Relaxed structures: Fm-3m LaTe(100) on Fm-3m CeO2(111)

3 cells of LaTe(100) on 5 of CeO2(111), with [001] along [1-21]; the film is strained by +2.7% and −1.2% in the plane and +0.1% along its normal. The learned potential PET-MAD placed the film on the substrate, for up to three pairs of terminations. DFT then relaxed up to 6 Å on each side of the interface, with the rest of the substrate held and the rest of the film rigid, and the same atoms of each slab alone.

The interface (30 Ce, 12 La, 60 O and 12 Te atoms), relaxed in r2SCAN+rVV10:
114
Lattice="0 6.6408 0 -9.5852 -3.3204 0 0 0 44.8" pbc="T T F"
O -9.581 -3.319 7.246
O -7.664 0.002 7.246
O -3.83 0.002 7.246
O -5.747 3.322 7.246
O -1.913 3.322 7.246
Ce -7.666 -2.214 8.001
Ce -9.583 1.106 8.001
Ce -5.749 1.106 8.001
Ce -1.915 1.106 8.001
Ce -3.832 4.427 8.001
O -9.583 -1.106 8.8
O -5.749 -1.106 8.8
O -7.666 2.215 8.8
O -3.832 2.215 8.8
O -1.915 5.535 8.8
O -7.667 -2.213 10.32
O -9.584 1.107 10.32
O -5.75 1.108 10.32
O -1.916 1.107 10.32
O -3.833 4.428 10.32
Ce -5.753 -1.105 11.116
Ce -7.67 2.216 11.116
Ce -3.836 2.216 11.116
Ce -0.002 2.216 11.116
Ce -1.919 5.536 11.116
O -7.668 0 11.891
O -3.834 0 11.891
O 0 0 11.891
O -5.751 3.32 11.891
O -1.917 3.32 11.891
O -5.751 -1.107 13.453
O -7.668 2.214 13.453
O -3.834 2.214 13.453
O 0 2.214 13.453
O -1.917 5.534 13.453
Ce -7.668 0 14.236
Ce -3.834 0 14.236
Ce 0 0 14.236
Ce -5.751 3.32 14.236
Ce -1.917 3.32 14.236
O -7.668 -2.214 15.019
O -5.751 1.107 15.019
O -1.917 1.107 15.019
O -3.834 4.427 15.019
O 0 4.427 15.019
O -7.668 0 16.584
O -3.834 0 16.584
O 0 0 16.584
O -5.751 3.32 16.584
O -1.917 3.32 16.584
Ce -7.668 -2.214 17.366
Ce -5.751 1.107 17.366
Ce -1.917 1.107 17.366
Ce -3.834 4.427 17.366
Ce 0 4.427 17.366
O -5.751 -1.107 18.149
O -7.668 2.214 18.149
O -3.834 2.214 18.149
O 0 2.214 18.149
O -1.917 5.534 18.149
O -7.686 -2.218 19.756
O -5.733 1.102 19.755
O -1.917 1.113 19.752
O -3.796 4.43 19.75
O -0.037 4.43 19.75
Ce -5.749 -1.094 20.455
Ce -7.67 2.226 20.455
Ce -3.815 2.211 20.477
Ce -0.019 2.211 20.477
Ce -1.917 5.52 20.487
O -7.716 0.019 21.294
O -5.702 3.338 21.293
O -3.799 -0.002 21.415
O -0.035 -0.002 21.415
O -1.916 3.288 21.506
O -5.82 -1.062 22.916
O -7.599 2.261 22.917
O -1.917 5.528 23.123
O -9.541 -1.148 23.174
O -3.876 2.172 23.173
Ce -7.71 0.082 23.522
Ce -5.708 3.401 23.521
Ce -3.81 -0.054 23.629
Ce -0.026 6.587 23.629
Ce -1.917 3.304 23.749
O -9.298 1.271 24.818
O -4.116 4.589 24.816
O -1.915 1.188 25.038
O -6.534 0.175 25.454
O -6.875 3.494 25.458
La -5.471 -1.612 26.645
La -7.939 1.71 26.645
La -1.913 1.399 27.214
Te -1.914 4.815 27.643
Te -8.463 -1.605 27.86
Te -4.947 1.714 27.861
Te -5.106 -1.704 30.882
Te -8.304 1.615 30.881
Te -1.913 1.576 30.896
La -1.912 4.897 30.88
La -8.298 -1.709 30.972
La -5.113 1.613 30.972
Te -8.302 -1.712 34.111
Te -5.107 1.608 34.111
Te -1.912 4.929 34.111
La -5.108 -1.712 34.264
La -8.303 1.609 34.264
La -1.913 1.609 34.264
La -8.305 -1.711 37.179
La -5.11 1.61 37.179
La -1.915 4.93 37.179
Te -5.109 -1.711 37.59
Te -8.304 1.61 37.59
Te -1.914 1.61 37.59

The strained slab of Fm-3m LaTe(100) alone (12 La and 12 Te atoms), relaxed in r2SCAN+rVV10:
24
Lattice="0 6.6408 0 -9.5852 -3.3204 0 0 0 24" pbc="T T F"
Te -8.307 -1.695 6.943
Te -5.112 1.64 6.945
Te -1.917 4.975 6.943
La -5.112 -1.682 7.37
La -8.308 1.618 7.371
La -1.917 1.661 7.37
La -8.304 -1.668 10.258
La -5.11 1.626 10.261
La -1.916 4.959 10.258
Te -5.11 -1.691 10.484
Te -1.914 1.634 10.483
Te -8.305 1.655 10.484
Te -8.302 -1.682 13.543
Te -5.107 1.639 13.543
Te -1.912 4.959 13.543
La -5.108 -1.681 13.695
La -8.303 1.639 13.695
La -1.913 1.639 13.695
La -8.305 -1.68 16.61
La -5.11 1.64 16.61
La -1.915 4.96 16.61
Te -5.108 -1.68 17.021
Te -8.303 1.64 17.021
Te -1.913 1.64 17.021
